Relaxed structures from a DFT study of Cl at the coherent interface of Rh(111) with Ru(0001)

They can include metastable forms and reference structures, such as a clean host or a free molecule. Learned potentials proposed many of the starting structures, and made any amorphous part.

A periodic cell (ClRh83Ru48), relaxed in r2SCAN with the first 24 atoms held:
132
Lattice="8.0618 4.6545 0 -8.0618 4.6545 0 1.3436 -0.7757 23.9322" pbc="T T T"
Ru -1.354 2.332 19.419
Ru 1.334 2.332 19.419
Ru 4.021 2.332 19.419
Ru -5.385 4.658 19.419
Ru -2.697 4.659 19.419
Ru -0.01 4.659 19.419
Ru 2.677 4.659 19.419
Ru 5.365 4.659 19.419
Ru 8.052 4.659 19.419
Ru -1.354 6.986 19.419
Ru 1.334 6.986 19.419
Ru 4.021 6.986 19.419
Rh -0.01 1.556 21.583
Rh 2.678 1.556 21.583
Rh -6.728 3.884 21.583
Rh -4.041 3.883 21.583
Rh -1.354 3.883 21.583
Rh 1.334 3.883 21.583
Rh 4.021 3.883 21.583
Rh 6.708 3.884 21.583
Rh -2.697 6.21 21.583
Rh -0.01 6.21 21.583
Rh 2.677 6.21 21.583
Rh 5.365 6.21 21.583
Rh -1.353 0.782 2.063
Rh 1.337 0.779 2.075
Rh -2.697 3.109 2.065
Rh -0.011 3.107 2.064
Rh 2.677 3.109 2.068
Rh 5.365 3.11 2.074
Rh -4.04 5.438 2.064
Rh -1.355 5.437 2.064
Rh 1.33 5.434 2.074
Rh 4.021 5.436 2.063
Rh -0.011 7.763 2.068
Rh 2.678 7.762 2.063
Rh -5.391 4.668 4.248
Rh -0.004 4.668 4.248
Rh -0.014 0.01 4.26
Rh -4.042 2.338 4.25
Rh -1.352 2.339 4.251
Rh 1.333 2.339 4.259
Rh 4.02 2.333 4.262
Rh -2.698 4.662 4.255
Rh 2.681 4.664 4.26
Rh 5.364 4.656 4.254
Rh -1.352 6.987 4.262
Rh 1.335 6.994 4.259
Rh -2.698 1.557 6.393
Rh -6.735 3.894 6.447
Rh -4.055 3.906 6.423
Rh -1.339 3.906 6.425
Rh 1.34 3.893 6.446
Rh 4.023 3.877 6.448
Rh 6.706 3.877 6.448
Rh -0.016 1.577 6.453
Rh 2.675 1.56 6.454
Rh -2.697 6.191 6.466
Rh -0.007 6.214 6.454
Rh 2.683 6.231 6.452
Rh 1.335 0.761 8.647
Rh 0.028 3.124 8.635
Rh 5.365 3.078 8.649
Rh 1.333 5.416 8.648
Rh -4.049 5.451 8.645
Rh -1.343 5.453 8.646
Rh 2.64 7.778 8.634
Rh 2.681 3.108 8.653
Rh 3.979 5.383 8.65
Rh 6.749 5.388 8.652
Rh -0.013 7.763 8.652
Cl -2.705 2.654 8.805
Rh -1.325 2.321 10.942
Rh 1.34 2.324 10.885
Rh 4.021 2.335 10.889
Rh 2.661 4.646 10.896
Rh 5.364 4.647 10.899
Rh 8.067 4.646 10.896
Rh -5.369 4.657 10.873
Rh -2.697 4.702 10.909
Rh -0.026 4.657 10.872
Rh -1.354 6.989 10.888
Rh 1.328 6.978 10.886
Rh 3.995 6.976 10.941
Ru -0.005 1.557 13.049
Ru 2.676 6.212 13.049
Ru 2.679 1.557 13.054
Ru -6.724 3.885 13.053
Ru -4.042 3.891 13.062
Ru -1.35 3.891 13.062
Ru 1.332 3.885 13.053
Ru 4.021 3.886 13.055
Ru 6.711 3.885 13.055
Ru -2.695 6.207 13.052
Ru -0.009 6.212 13.054
Ru 5.366 6.207 13.075
Ru -0.008 0.004 15.17
Ru -1.351 2.331 15.175
Ru 1.334 2.33 15.166
Ru 4.024 2.331 15.166
Ru -5.383 4.658 15.168
Ru -2.697 4.658 15.175
Ru -0.01 4.658 15.167
Ru 2.677 4.658 15.17
Ru 5.365 4.657 15.169
Ru -1.355 6.986 15.166
Ru 1.334 6.984 15.166
Ru 4.02 6.985 15.175
Ru -2.696 1.558 17.309
Ru -0.007 1.558 17.305
Ru 2.678 1.559 17.306
Ru -6.728 3.886 17.306
Ru -4.041 3.886 17.308
Ru -1.351 3.887 17.308
Ru 1.335 3.886 17.306
Ru 4.022 3.885 17.306
Ru 6.709 3.884 17.306
Ru -2.696 6.214 17.306
Ru -0.009 6.213 17.306
Ru 2.677 6.213 17.305
Rh -1.354 0.782 23.809
Rh 1.334 0.782 23.811
Rh 4.019 0.783 23.811
Rh -5.386 3.109 23.811
Rh -2.698 3.11 23.81
Rh -0.01 3.109 23.81
Rh 2.679 3.11 23.81
Rh 5.365 3.108 23.81
Rh 8.051 3.109 23.81
Rh -1.354 5.436 23.81
Rh 1.334 5.437 23.811
Rh 4.02 5.436 23.811

A periodic cell (ClRh83Ru48), relaxed in r2SCAN with the first 24 atoms held:
132
Lattice="8.0618 4.6545 0 -8.0618 4.6545 0 1.3436 -0.7757 23.9322" pbc="T T T"
Ru -1.354 2.332 19.419
Ru 1.334 2.332 19.419
Ru 4.021 2.332 19.419
Ru -5.385 4.658 19.419
Ru -2.697 4.659 19.419
Ru -0.01 4.659 19.419
Ru 2.677 4.659 19.419
Ru 5.365 4.659 19.419
Ru 8.052 4.659 19.419
Ru -1.354 6.986 19.419
Ru 1.334 6.986 19.419
Ru 4.021 6.986 19.419
Rh -0.01 1.556 21.583
Rh 2.678 1.556 21.583
Rh -6.728 3.884 21.583
Rh -4.041 3.883 21.583
Rh -1.354 3.883 21.583
Rh 1.334 3.883 21.583
Rh 4.021 3.883 21.583
Rh 6.708 3.884 21.583
Rh -2.697 6.21 21.583
Rh -0.01 6.21 21.583
Rh 2.677 6.21 21.583
Rh 5.365 6.21 21.583
Rh 1.335 0.779 2.068
Rh -2.698 3.106 2.067
Rh -0.009 3.107 2.066
Rh 2.678 3.107 2.07
Rh 5.365 3.106 2.07
Rh -4.041 5.434 2.068
Rh -1.353 5.435 2.068
Rh 1.335 5.434 2.069
Rh 4.021 5.433 2.067
Rh 6.709 5.433 2.066
Rh -0.01 7.76 2.069
Rh 2.677 7.761 2.069
Rh -0.01 0.006 4.255
Rh -1.353 2.332 4.256
Rh 1.333 2.332 4.255
Rh 4.021 2.332 4.261
Rh -5.381 4.658 4.268
Rh -2.696 4.659 4.255
Rh -0.011 4.659 4.255
Rh 2.675 4.658 4.268
Rh 5.365 4.661 4.256
Rh -1.353 6.99 4.269
Rh 1.334 6.986 4.261
Rh 4.022 6.986 4.256
Rh -2.696 1.558 6.445
Rh -0.011 1.558 6.445
Rh -4.045 3.888 6.443
Rh -1.353 3.884 6.445
Rh 1.339 3.888 6.444
Rh 6.708 3.88 6.445
Rh 2.676 1.56 6.454
Rh 4.024 3.885 6.454
Rh -2.699 6.21 6.453
Rh -0.008 6.209 6.453
Rh 2.679 6.215 6.454
Rh 1.331 8.539 6.453
Rh 1.315 0.791 8.644
Rh -5.384 3.11 8.642
Rh -2.697 3.109 8.624
Rh -0.008 3.109 8.623
Rh 2.679 3.109 8.643
Rh 5.368 3.107 8.641
Rh -4.041 5.434 8.642
Rh -1.353 5.413 8.642
Rh 1.337 5.434 8.643
Rh 4.041 5.446 8.645
Rh 6.709 5.434 8.624
Rh -0.011 7.761 8.642
Rh 1.385 2.341 10.85
Rh 5.348 4.612 10.849
Rh 8.069 4.612 10.849
Rh -2.73 4.699 10.848
Rh 0.022 4.7 10.849
Rh 4.021 2.334 10.892
Rh -5.39 4.664 10.877
Rh 2.683 4.663 10.878
Rh -1.353 6.981 10.876
Rh 1.334 6.987 10.891
Rh 3.971 6.996 10.851
Cl -1.348 2.333 11.375
Ru -4.043 3.89 13.039
Ru 1.339 3.89 13.039
Ru 6.71 3.882 13.039
Ru 0.043 1.531 13.071
Ru 2.675 1.558 13.052
Ru -6.727 3.893 13.05
Ru -1.352 3.944 13.069
Ru 4.024 3.893 13.051
Ru -2.691 6.21 13.051
Ru -0.012 6.21 13.051
Ru 2.684 6.212 13.052
Ru 5.316 6.186 13.069
Ru -4.044 2.336 15.171
Ru -1.353 2.333 15.183
Ru 1.339 2.336 15.17
Ru 4.023 2.332 15.164
Ru -5.381 4.657 15.171
Ru -2.701 4.662 15.171
Ru -0.005 4.662 15.171
Ru 2.675 4.657 15.171
Ru 5.367 4.654 15.17
Ru 8.052 4.654 15.171
Ru -1.353 6.99 15.17
Ru 1.334 6.987 15.164
Ru -2.698 1.558 17.307
Ru -0.007 1.558 17.307
Ru 2.679 1.559 17.304
Ru -6.725 3.886 17.305
Ru -4.041 3.887 17.311
Ru -1.352 3.888 17.307
Ru 1.336 3.887 17.311
Ru 4.021 3.886 17.305
Ru 6.709 3.884 17.311
Ru -2.695 6.215 17.305
Ru -0.009 6.214 17.305
Ru 2.678 6.213 17.304
Rh -1.353 0.781 23.81
Rh 1.334 0.782 23.809
Rh 4.021 0.781 23.812
Rh -2.698 3.108 23.813
Rh -0.01 3.109 23.811
Rh 2.677 3.109 23.812
Rh 5.364 3.108 23.812
Rh 8.052 3.108 23.812
Rh -1.354 5.436 23.812
Rh 1.334 5.436 23.812
Rh 4.02 5.436 23.812
Rh 2.676 7.763 23.812

A periodic cell (ClRh84Ru48), relaxed in r2SCAN with the first 24 atoms held:
133
Lattice="8.0618 4.6545 0 -8.0618 4.6545 0 1.3436 -0.7757 23.9322" pbc="T T T"
Ru -1.354 2.332 19.419
Ru 1.334 2.332 19.419
Ru 4.021 2.332 19.419
Ru -5.385 4.658 19.419
Ru -2.697 4.659 19.419
Ru -0.01 4.659 19.419
Ru 2.677 4.659 19.419
Ru 5.365 4.659 19.419
Ru 8.052 4.659 19.419
Ru -1.354 6.986 19.419
Ru 1.334 6.986 19.419
Ru 4.021 6.986 19.419
Rh -0.01 1.556 21.583
Rh 2.678 1.556 21.583
Rh -6.728 3.884 21.583
Rh -4.041 3.883 21.583
Rh -1.354 3.883 21.583
Rh 1.334 3.883 21.583
Rh 4.021 3.883 21.583
Rh 6.708 3.884 21.583
Rh -2.697 6.21 21.583
Rh -0.01 6.21 21.583
Rh 2.677 6.21 21.583
Rh 5.365 6.21 21.583
Rh 1.334 0.779 2.043
Rh -2.699 3.108 2.042
Rh -0.009 3.105 2.043
Rh 2.68 3.107 2.042
Rh 5.368 3.107 2.041
Rh -4.042 5.436 2.041
Rh -1.354 5.431 2.041
Rh 1.336 5.431 2.041
Rh 4.023 5.436 2.04
Rh 6.71 5.434 2.043
Rh -0.009 7.759 2.042
Rh 2.675 7.761 2.041
Rh -1.356 2.334 4.218
Rh 1.338 2.335 4.217
Rh 4.028 2.335 4.223
Rh -5.381 4.658 4.22
Rh -2.701 4.663 4.222
Rh -0.009 4.662 4.22
Rh 2.684 4.663 4.222
Rh 5.364 4.658 4.22
Rh 8.053 4.655 4.217
Rh -1.353 6.981 4.223
Rh 1.335 6.981 4.223
Rh 4.016 6.989 4.222
Rh -2.719 1.576 6.38
Rh -0.008 1.556 6.372
Rh 2.702 1.576 6.381
Rh -4.046 3.888 6.423
Rh -1.379 3.896 6.381
Rh 1.361 3.896 6.38
Rh 4.028 3.888 6.423
Rh 6.714 3.856 6.381
Rh -2.695 6.212 6.413
Rh -0.009 6.204 6.423
Rh 2.677 6.212 6.412
Rh 1.331 8.511 6.38
Rh 1.511 0.68 8.48
Rh -0.008 3.306 8.479
Rh 6.534 5.332 8.48
Rh -2.722 3.12 8.619
Rh 2.706 3.121 8.619
Rh 5.35 3.068 8.636
Rh -3.997 5.437 8.636
Rh 3.982 5.439 8.635
Rh -1.375 5.465 8.636
Rh 1.36 5.465 8.636
Rh -0.008 7.731 8.618
Rh 2.694 7.723 8.636
Cl -0.01 1.552 9.719
Rh 4.056 2.325 10.89
Rh -5.355 4.643 10.901
Rh 5.336 4.644 10.901
Rh -2.708 4.693 10.891
Rh -0.01 4.695 10.901
Rh 2.689 4.693 10.89
Rh -1.378 6.96 10.892
Rh 1.358 6.96 10.89
Rh 3.987 6.981 10.89
Rh -1.517 2.43 10.997
Rh 1.498 2.431 10.997
Rh 8.053 4.464 10.998
Ru 2.696 1.549 13.09
Ru -0.008 1.559 13.106
Ru -6.706 3.878 13.09
Ru -4.044 3.89 13.071
Ru -1.349 3.909 13.091
Ru 1.334 3.909 13.09
Ru 4.028 3.89 13.071
Ru 6.691 3.877 13.091
Ru -2.695 6.213 13.07
Ru -0.008 6.208 13.071
Ru 2.679 6.213 13.07
Ru 5.349 6.203 13.089
Ru -1.355 2.335 15.185
Ru 1.336 2.335 15.185
Ru 4.023 2.332 15.182
Ru -5.38 4.658 15.2
Ru -2.696 4.661 15.183
Ru -0.009 4.665 15.201
Ru 2.678 4.662 15.182
Ru 5.361 4.658 15.2
Ru 8.053 4.657 15.185
Ru -1.354 6.986 15.183
Ru 1.336 6.987 15.182
Ru 4.02 6.987 15.182
Ru -2.697 1.561 17.316
Ru -0.009 1.559 17.321
Ru 2.679 1.561 17.316
Ru -6.728 3.884 17.316
Ru -4.038 3.885 17.316
Ru -1.354 3.886 17.317
Ru 1.337 3.886 17.317
Ru 4.021 3.886 17.316
Ru 6.71 3.884 17.316
Ru -2.696 6.214 17.315
Ru -0.009 6.216 17.316
Ru 2.678 6.213 17.315
Rh -1.353 0.781 23.797
Rh 1.334 0.781 23.799
Rh 4.021 0.782 23.796
Rh -2.699 3.108 23.798
Rh -0.011 3.108 23.797
Rh 2.678 3.108 23.796
Rh 5.365 3.109 23.798
Rh 8.053 3.108 23.796
Rh -1.353 5.436 23.796
Rh 1.334 5.434 23.798
Rh 4.021 5.436 23.796
Rh 2.676 7.762 23.796

A slab (ClRh84Ru48), relaxed in r2SCAN with the first 24 atoms held:
133
Lattice="8.0618 4.6545 0 -8.0618 4.6545 0 0 0 34.64" pbc="T T F"
Ru -0.002 0.003 12.831
Ru -4.033 2.33 12.831
Ru -1.346 2.33 12.831
Ru 1.341 2.33 12.831
Ru 4.029 2.33 12.831
Ru -5.377 4.657 12.831
Ru -2.689 4.657 12.831
Ru -0.002 4.657 12.831
Ru 2.685 4.657 12.831
Ru 5.372 4.657 12.831
Ru -1.346 6.984 12.831
Ru 1.341 6.984 12.831
Rh -2.69 1.555 14.995
Rh -0.002 1.554 14.995
Rh 2.685 1.555 14.995
Rh -6.721 3.882 14.995
Rh -4.033 3.881 14.995
Rh -1.346 3.881 14.995
Rh 1.341 3.881 14.995
Rh 4.029 3.881 14.995
Rh 6.716 3.882 14.995
Rh -2.689 6.209 14.995
Rh -0.002 6.209 14.995
Rh 2.685 6.209 14.995
Cl 1.341 0.778 4.555
Ru -0.004 1.556 6.491
Ru 2.689 1.557 6.491
Ru -4 3.864 6.511
Ru -1.348 3.901 6.507
Ru 1.344 3.919 6.511
Ru 4.033 3.9 6.506
Ru 6.686 3.864 6.511
Ru -2.671 6.203 6.506
Ru -0.016 6.197 6.506
Ru 2.701 6.197 6.507
Ru 5.355 6.203 6.507
Ru 1.342 8.533 6.491
Ru -4.031 2.328 8.564
Ru -1.351 2.333 8.564
Ru 1.342 2.336 8.565
Ru 4.035 2.333 8.563
Ru -5.371 4.654 8.565
Ru -2.687 4.658 8.564
Ru -0.002 4.66 8.564
Ru 2.687 4.659 8.564
Ru 5.371 4.657 8.563
Ru 8.054 4.654 8.565
Ru -1.347 6.983 8.563
Ru 1.342 6.978 8.564
Ru -2.688 1.553 10.716
Ru -0.004 1.554 10.705
Ru 2.686 1.555 10.705
Ru -4.036 3.882 10.709
Ru -1.345 3.88 10.716
Ru 1.341 3.879 10.709
Ru 4.027 3.879 10.717
Ru 6.717 3.882 10.709
Ru -2.692 6.208 10.717
Ru -0.002 6.21 10.716
Ru 2.684 6.21 10.716
Ru 1.34 8.534 10.705
Rh -1.346 0.778 17.226
Rh 1.341 0.778 17.229
Rh -5.377 3.106 17.226
Rh -2.689 3.105 17.228
Rh -0.002 3.106 17.226
Rh 2.685 3.106 17.226
Rh 5.371 3.105 17.228
Rh -4.033 5.433 17.226
Rh -1.346 5.433 17.228
Rh 1.341 5.434 17.228
Rh 4.029 5.433 17.228
Rh -0.002 7.76 17.226
Rh -0.004 0.002 19.423
Rh -4.035 2.329 19.422
Rh -1.348 2.329 19.422
Rh 1.34 2.329 19.423
Rh 4.027 2.329 19.422
Rh -5.378 4.656 19.423
Rh -2.691 4.656 19.422
Rh -0.004 4.656 19.422
Rh 2.684 4.656 19.422
Rh 5.371 4.656 19.422
Rh -1.347 6.983 19.422
Rh 1.34 6.983 19.422
Rh -0.004 1.552 21.618
Rh 2.683 1.552 21.618
Rh -4.035 3.88 21.619
Rh -1.348 3.88 21.619
Rh 1.339 3.88 21.619
Rh 4.026 3.88 21.619
Rh 6.713 3.88 21.619
Rh -2.692 6.207 21.619
Rh -0.005 6.207 21.619
Rh 2.683 6.207 21.619
Rh 5.37 6.207 21.619
Rh 1.339 8.534 21.618
Rh 1.338 0.776 23.826
Rh -2.693 3.103 23.826
Rh -0.006 3.103 23.825
Rh 2.682 3.103 23.825
Rh 5.369 3.103 23.826
Rh -4.037 5.431 23.825
Rh -1.349 5.43 23.826
Rh 1.338 5.43 23.826
Rh 4.025 5.43 23.826
Rh 6.712 5.431 23.825
Rh -0.006 7.758 23.825
Rh 2.681 7.758 23.825
Rh -1.349 2.328 26.005
Rh 1.338 2.328 26.005
Rh 4.025 2.328 26.004
Rh -5.38 4.655 26.004
Rh -2.692 4.655 26.005
Rh -0.005 4.655 26.005
Rh 2.682 4.655 26.005
Rh 5.369 4.655 26.005
Rh 8.056 4.655 26.004
Rh -1.349 6.982 26.005
Rh 1.338 6.983 26.005
Rh 4.026 6.982 26.005
Rh -0.009 1.55 28.158
Rh 2.679 1.55 28.158
Rh -4.039 3.878 28.158
Rh -1.352 3.877 28.158
Rh 1.335 3.877 28.158
Rh 4.022 3.877 28.158
Rh 6.71 3.878 28.158
Rh -2.696 6.205 28.158
Rh -0.008 6.205 28.158
Rh 2.679 6.205 28.158
Rh 5.366 6.205 28.158
Rh 1.335 8.532 28.158

A slab (ClRh84Ru48), relaxed in r2SCAN with the first 24 atoms held:
133
Lattice="8.0618 4.6545 0 -8.0618 4.6545 0 0 0 34.64" pbc="T T F"
Ru -0.002 0.003 12.831
Ru -4.033 2.33 12.831
Ru -1.346 2.33 12.831
Ru 1.341 2.33 12.831
Ru 4.029 2.33 12.831
Ru -5.377 4.657 12.831
Ru -2.689 4.657 12.831
Ru -0.002 4.657 12.831
Ru 2.685 4.657 12.831
Ru 5.372 4.657 12.831
Ru -1.346 6.984 12.831
Ru 1.341 6.984 12.831
Rh -2.69 1.555 14.995
Rh -0.002 1.554 14.995
Rh 2.685 1.555 14.995
Rh -6.721 3.882 14.995
Rh -4.033 3.881 14.995
Rh -1.346 3.881 14.995
Rh 1.341 3.881 14.995
Rh 4.029 3.881 14.995
Rh 6.716 3.882 14.995
Rh -2.689 6.209 14.995
Rh -0.002 6.209 14.995
Rh 2.685 6.209 14.995
Cl 0.002 0.005 4.568
Ru -2.727 1.577 6.515
Ru -0.001 1.572 6.481
Ru 2.724 1.577 6.515
Ru -6.704 3.873 6.481
Ru -4.02 3.888 6.509
Ru -1.354 3.89 6.509
Ru 1.354 3.89 6.509
Ru 4.018 3.887 6.509
Ru 6.703 3.874 6.481
Ru -2.69 6.197 6.509
Ru -0.001 6.164 6.515
Ru 2.688 6.197 6.509
Ru -0.002 0.003 8.585
Ru -4.029 2.328 8.566
Ru -1.343 2.333 8.561
Ru 1.339 2.333 8.561
Ru 4.025 2.328 8.566
Ru -5.375 4.654 8.561
Ru -2.689 4.658 8.566
Ru -0.001 4.662 8.566
Ru 2.686 4.657 8.566
Ru 5.372 4.653 8.56
Ru -1.349 6.986 8.56
Ru 1.346 6.985 8.561
Ru -2.69 1.553 10.717
Ru -0.003 1.554 10.708
Ru 2.684 1.554 10.718
Ru -6.721 3.881 10.708
Ru -4.039 3.882 10.711
Ru -1.345 3.877 10.71
Ru 1.339 3.876 10.711
Ru 4.033 3.882 10.711
Ru 6.714 3.881 10.709
Ru -2.687 6.212 10.711
Ru -0.003 6.208 10.717
Ru 2.681 6.211 10.711
Rh -1.346 0.779 17.225
Rh 1.341 0.778 17.225
Rh -5.377 3.106 17.223
Rh -2.689 3.106 17.224
Rh -0.002 3.106 17.223
Rh 2.684 3.106 17.225
Rh 5.372 3.106 17.223
Rh -4.034 5.433 17.225
Rh -1.346 5.433 17.224
Rh 1.341 5.434 17.224
Rh 4.029 5.433 17.224
Rh -0.002 7.76 17.225
Rh -0.004 0.002 19.418
Rh -4.035 2.329 19.418
Rh -1.348 2.329 19.417
Rh 1.34 2.329 19.417
Rh 4.027 2.329 19.418
Rh -5.378 4.657 19.417
Rh -2.691 4.656 19.416
Rh -0.004 4.656 19.418
Rh 2.683 4.656 19.416
Rh 5.37 4.657 19.417
Rh -1.347 6.983 19.417
Rh 1.34 6.984 19.417
Rh -0.005 1.553 21.611
Rh 2.682 1.553 21.612
Rh -4.036 3.88 21.611
Rh -1.348 3.88 21.611
Rh 1.339 3.88 21.611
Rh 4.026 3.88 21.611
Rh 6.713 3.88 21.611
Rh -2.692 6.208 21.611
Rh -0.005 6.208 21.612
Rh 2.682 6.208 21.611
Rh 5.37 6.207 21.612
Rh 1.339 8.535 21.611
Rh 1.338 0.777 23.816
Rh -2.693 3.104 23.816
Rh -0.006 3.104 23.816
Rh 2.681 3.104 23.816
Rh 5.368 3.104 23.816
Rh -4.037 5.431 23.816
Rh -1.35 5.431 23.816
Rh 1.337 5.431 23.816
Rh 4.025 5.431 23.816
Rh 6.712 5.431 23.816
Rh -0.006 7.758 23.816
Rh 2.681 7.759 23.816
Rh -1.349 2.329 25.994
Rh 1.338 2.329 25.994
Rh 4.025 2.329 25.994
Rh -5.38 4.656 25.994
Rh -2.693 4.656 25.994
Rh -0.006 4.656 25.994
Rh 2.682 4.656 25.994
Rh 5.369 4.656 25.994
Rh 8.056 4.656 25.994
Rh -1.349 6.983 25.994
Rh 1.338 6.983 25.994
Rh 4.025 6.983 25.994
Rh -0.009 1.551 28.147
Rh 2.678 1.551 28.147
Rh -4.04 3.879 28.147
Rh -1.352 3.878 28.147
Rh 1.335 3.878 28.147
Rh 4.022 3.878 28.147
Rh 6.709 3.878 28.147
Rh -2.696 6.206 28.147
Rh -0.009 6.206 28.147
Rh 2.678 6.206 28.147
Rh 5.366 6.206 28.147
Rh 1.335 8.533 28.147

A slab (ClRh84Ru48), relaxed in r2SCAN with the first 24 atoms held:
133
Lattice="8.0618 4.6545 0 -8.0618 4.6545 0 0 0 34.64" pbc="T T F"
Ru -0.002 0.003 12.831
Ru -4.033 2.33 12.831
Ru -1.346 2.33 12.831
Ru 1.341 2.33 12.831
Ru 4.029 2.33 12.831
Ru -5.377 4.657 12.831
Ru -2.689 4.657 12.831
Ru -0.002 4.657 12.831
Ru 2.685 4.657 12.831
Ru 5.372 4.657 12.831
Ru -1.346 6.984 12.831
Ru 1.341 6.984 12.831
Rh -2.69 1.555 14.995
Rh -0.002 1.554 14.995
Rh 2.685 1.555 14.995
Rh -6.721 3.882 14.995
Rh -4.033 3.881 14.995
Rh -1.346 3.881 14.995
Rh 1.341 3.881 14.995
Rh 4.029 3.881 14.995
Rh 6.716 3.882 14.995
Rh -2.689 6.209 14.995
Rh -0.002 6.209 14.995
Rh 2.685 6.209 14.995
Ru -2.688 1.555 6.505
Ru -0.001 1.555 6.505
Ru 2.687 1.555 6.505
Ru -6.719 3.882 6.505
Ru -4.032 3.882 6.505
Ru -1.344 3.882 6.505
Ru 1.343 3.882 6.505
Ru 4.03 3.882 6.505
Ru 6.718 3.882 6.505
Ru -2.688 6.209 6.505
Ru 0 6.21 6.505
Ru 2.687 6.21 6.505
Ru -0.001 0.003 8.566
Ru -4.032 2.33 8.566
Ru -1.345 2.33 8.566
Ru 1.342 2.33 8.566
Ru 4.029 2.33 8.566
Ru -5.376 4.657 8.566
Ru -2.689 4.657 8.566
Ru -0.001 4.658 8.566
Ru 2.686 4.657 8.566
Ru 5.373 4.657 8.566
Ru -1.345 6.985 8.566
Ru 1.342 6.985 8.566
Ru -2.69 1.554 10.712
Ru -0.003 1.554 10.712
Ru 2.684 1.554 10.712
Ru -6.721 3.881 10.712
Ru -4.034 3.881 10.712
Ru -1.347 3.881 10.712
Ru 1.341 3.881 10.712
Ru 4.028 3.881 10.712
Ru 6.715 3.881 10.712
Ru -2.69 6.208 10.712
Ru -0.003 6.208 10.712
Ru 2.684 6.208 10.712
Rh 1.34 0.777 17.223
Rh -5.378 3.104 17.225
Rh -2.69 3.104 17.222
Rh -0.003 3.103 17.225
Rh 2.683 3.103 17.225
Rh 5.371 3.103 17.222
Rh -4.035 5.431 17.225
Rh -1.347 5.431 17.224
Rh 1.34 5.431 17.222
Rh 4.027 5.431 17.224
Rh 6.715 5.431 17.225
Rh -0.003 7.759 17.225
Rh -1.35 2.326 19.418
Rh 1.338 2.328 19.42
Rh 4.026 2.326 19.417
Rh -5.378 4.652 19.42
Rh -2.693 4.653 19.415
Rh -0.006 4.653 19.415
Rh 2.682 4.653 19.415
Rh 5.369 4.653 19.415
Rh 8.055 4.652 19.42
Rh -1.349 6.98 19.415
Rh 1.338 6.979 19.417
Rh 4.025 6.98 19.416
Rh -0.006 1.548 21.613
Rh 2.68 1.548 21.612
Rh -4.04 3.877 21.61
Rh -1.348 3.875 21.612
Rh 1.337 3.873 21.609
Rh 4.021 3.875 21.612
Rh 6.714 3.877 21.609
Rh -2.696 6.201 21.612
Rh -0.007 6.206 21.612
Rh 2.681 6.206 21.612
Rh 5.37 6.201 21.612
Rh 1.337 8.531 21.613
Rh 1.335 0.771 23.814
Rh -2.702 3.102 23.803
Rh -0.013 3.1 23.822
Rh 2.683 3.099 23.821
Rh 5.372 3.102 23.804
Rh -4.036 5.429 23.821
Rh -1.352 5.426 23.815
Rh 1.335 5.419 23.803
Rh 4.022 5.426 23.815
Rh 6.706 5.429 23.821
Rh -0.007 7.748 23.821
Rh 2.677 7.748 23.822
Rh -1.336 2.313 26.025
Rh 1.335 2.32 25.989
Rh 4.006 2.313 26.025
Rh -2.695 4.644 25.987
Rh 5.364 4.644 25.986
Rh -5.385 4.651 25.989
Rh -0.005 4.654 25.986
Rh 2.675 4.653 25.987
Rh 8.055 4.651 25.99
Rh -1.358 6.978 25.986
Rh 1.335 6.996 26.025
Rh 4.028 6.978 25.986
Rh -4.013 3.855 28.136
Rh -1.357 3.886 28.144
Rh 1.332 3.906 28.136
Rh 4.02 3.885 28.145
Rh 6.676 3.854 28.137
Rh -2.687 6.193 28.145
Rh -0.022 6.193 28.145
Rh 2.687 6.191 28.144
Rh 5.352 6.193 28.146
Rh -0.055 1.57 28.182
Rh 2.718 1.569 28.181
Rh 1.333 8.477 28.182
Cl 1.331 0.769 30.014
